Relaxed surfaces of ScO (Fm-3m)

Miller indices refer to the conventional cell with roughly a = 4.5 Å. A slab's termination, or an adsorbate's site, needn't be the most stable one. Unless it was free, the lattice is the bulk crystal's, which may come from another functional.

A (100) slab with H added as an adsorbate (1 H, 16 O and 16 Sc atoms), relaxed in RPBE with the first 16 atoms held:
33
Lattice="6.3814 0 0 0 6.3814 0 0 0 21.6685" pbc="T T F"
O 1.595 1.595 6.05
O 4.786 1.595 6.05
O 1.595 4.786 6.05
O 4.786 4.786 6.05
Sc 0 0 6.275
Sc 3.191 0 6.275
Sc 0 3.191 6.275
Sc 3.191 3.191 6.275
Sc 1.595 1.595 8.342
Sc 4.786 1.595 8.342
Sc 1.595 4.786 8.342
Sc 4.786 4.786 8.342
O 0 0 8.526
O 3.191 0 8.526
O 0 3.191 8.526
O 3.191 3.191 8.526
O 4.786 4.786 10.598
O 1.595 1.595 10.697
O 4.786 1.595 10.663
O 1.595 4.786 10.663
Sc 3.22 3.22 10.792
Sc 6.352 3.221 10.792
Sc 3.221 6.352 10.792
Sc 6.352 6.352 10.792
Sc 4.786 1.595 12.893
Sc 1.595 4.786 12.893
Sc 4.786 4.786 12.851
O 0.037 0.037 13.044
O 3.153 0.037 13.044
O 0.037 3.153 13.044
O 3.153 3.153 13.044
Sc 1.595 1.595 13.304
H 1.596 1.596 15.175

A (100) slab with H added as an adsorbate (1 H, 16 O and 16 Sc atoms), relaxed in RPBE with the first 16 atoms held:
33
Lattice="6.3814 0 0 0 6.3814 0 0 0 21.6685" pbc="T T F"
O 1.595 1.595 6.05
O 4.786 1.595 6.05
O 1.595 4.786 6.05
O 4.786 4.786 6.05
Sc 0 0 6.275
Sc 3.191 0 6.275
Sc 0 3.191 6.275
Sc 3.191 3.191 6.275
Sc 1.595 1.595 8.342
Sc 4.786 1.595 8.342
Sc 1.595 4.786 8.342
Sc 4.786 4.786 8.342
O 0 0 8.526
O 3.191 0 8.526
O 0 3.191 8.526
O 3.191 3.191 8.526
O 1.536 4.786 10.635
O 4.845 4.786 10.635
Sc 0 0.017 10.71
Sc 0 3.174 10.71
O 1.617 1.595 10.785
O 4.764 1.595 10.785
Sc 3.191 3.236 10.816
Sc 3.191 6.336 10.816
O 0 3.29 12.839
O 0 6.282 12.839
Sc 1.68 4.786 12.871
Sc 4.701 4.786 12.871
Sc 1.499 1.595 13.114
Sc 4.882 1.595 13.114
O 3.191 0.051 13.166
O 3.191 3.139 13.166
H 0 1.595 14.636

A (100) slab (16 O and 16 Sc atoms), relaxed in RPBE with the first 16 atoms held:
32
Lattice="6.3814 0 0 0 6.3814 0 0 0 21.6685" pbc="T T F"
O 1.595 1.595 6.05
O 4.786 1.595 6.05
O 1.595 4.786 6.05
O 4.786 4.786 6.05
Sc 0 0 6.275
Sc 3.191 0 6.275
Sc 0 3.191 6.275
Sc 3.191 3.191 6.275
Sc 1.595 1.595 8.342
Sc 4.786 1.595 8.342
Sc 1.595 4.786 8.342
Sc 4.786 4.786 8.342
O 0 0 8.526
O 3.191 0 8.526
O 0 3.191 8.526
O 3.191 3.191 8.526
O 1.595 1.595 10.638
O 4.786 1.595 10.635
O 1.595 4.786 10.635
O 4.786 4.786 10.631
Sc 0 0 10.834
Sc 3.191 0 10.834
Sc 0 3.191 10.834
Sc 3.191 3.191 10.834
Sc 1.595 1.595 12.888
Sc 4.786 1.595 12.888
Sc 1.595 4.786 12.888
Sc 4.786 4.786 12.885
O 0 0 13.125
O 3.191 0 13.125
O 0 3.191 13.125
O 3.191 3.191 13.125
